Relaxed crystal structures

LiF (P63/mmc), relaxed in r2SCAN:
{"group": "P6_3/mmc", "cell": {"a": 2.77, "c": 4.997}, "sites": [["F", "2a", 0, 0, 0], ["Li", "2c", "1/3", "2/3", 0.25]]}

LiF (P63/mmc), relaxed in r2SCAN:
{"group": "P6_3/mmc", "cell": {"a": 2.803, "c": 14.235}, "sites": [["Li", "2b", 0, 0, 0.25], ["Li", "4f", "1/3", "2/3", 0.0811], ["F", "2a", 0, 0, 0], ["F", "4f", "1/3", "2/3", 0.6622]]}

LiAlF4 (P21/c), relaxed in PBEsol:
{"group": "P2_1/c", "cell": {"a": 5.4, "b": 4.517, "c": 5.273, "beta": 113.17}, "sites": [["Al", "2a", 0, 0, 0], ["Li", "2d", 0.5, 0, 0.5], ["F", "4e", 0.8731, 0.2763, 0.1798], ["F", "4e", 0.3168, 0.1737, 0.1273]]}

Li3AlF6 (R-3), relaxed in PBEsol:
{"group": "R-3", "cell": {"a": 4.946, "c": 13.639}, "sites": [["Al", "3a", 0, 0, 0], ["Li", "3b", 0, 0, 0.5], ["Li", "6c", 0, 0, 0.2985], ["F", "18f", 0.2887, 0.3226, 0.0733]]}

Li3AlF6 (R3), relaxed in PBEsol:
{"group": "R3", "cell": {"a": 4.917, "c": 13.381}, "sites": [["Al", "3a", 0, 0, 0.998], ["Li", "3a", 0, 0, 0.4851], ["Li", "3a", 0, 0, 0.204], ["Li", "3a", 0, 0, 0.6938], ["F", "9b", 0.2881, 0.2984, 0.0823], ["F", "9b", 0.7047, 0.6774, 0.9257]]}

Li3AlF6 (R-3), relaxed in PBEsol:
{"group": "R-3", "cell": {"a": 4.97, "c": 13.182}, "sites": [["Al", "3a", 0, 0, 0], ["Li", "3b", 0, 0, 0.5], ["Li", "6c", 0, 0, 0.2129], ["F", "18f", 0.2836, 0.301, 0.0827]]}

Li3AlF6 (C2/m), relaxed in r2SCAN:
{"group": "C2/m", "cell": {"a": 4.815, "b": 8.788, "c": 4.815, "beta": 105.1}, "sites": [["Al", "2a", 0, 0, 0], ["Li", "2d", 0, 0.5, 0.5], ["Li", "4g", 0, 0.3257, 0], ["F", "4i", 0.7421, 0, 0.2179], ["F", "8j", 0.2194, 0.1456, 0.2139]]}

Li3AlF6 (C2), relaxed in PBEsol:
{"group": "C2", "cell": {"a": 4.782, "b": 8.863, "c": 4.758, "beta": 106.14}, "sites": [["Al", "2a", 0, 0, 0], ["Li", "2a", 0, 0.317, 0], ["Li", "2b", 0, 0.5014, 0.5], ["Li", "2b", 0, 0.8074, 0.5], ["F", "4c", 0.7625, -0.0255, 0.2342], ["F", "4c", 0.2217, 0.1455, 0.2263], ["F", "4c", 0.2324, 0.8588, 0.2371]]}

Li3AlF6 (C2), relaxed in r2SCAN:
{"group": "C2", "cell": {"a": 5.034, "b": 8.429, "c": 4.962, "beta": 111.11}, "sites": [["Al", "2a", 0, 0, 0], ["Li", "2a", 0, 0.3418, 0], ["Li", "2a", 0, 0.6677, 0], ["Li", "2b", 0, 0.1856, 0.5], ["F", "4c", 0.7721, 0.0099, 0.2085], ["F", "4c", 0.2103, 0.1566, 0.2279], ["F", "4c", 0.231, 0.8434, 0.2101]]}
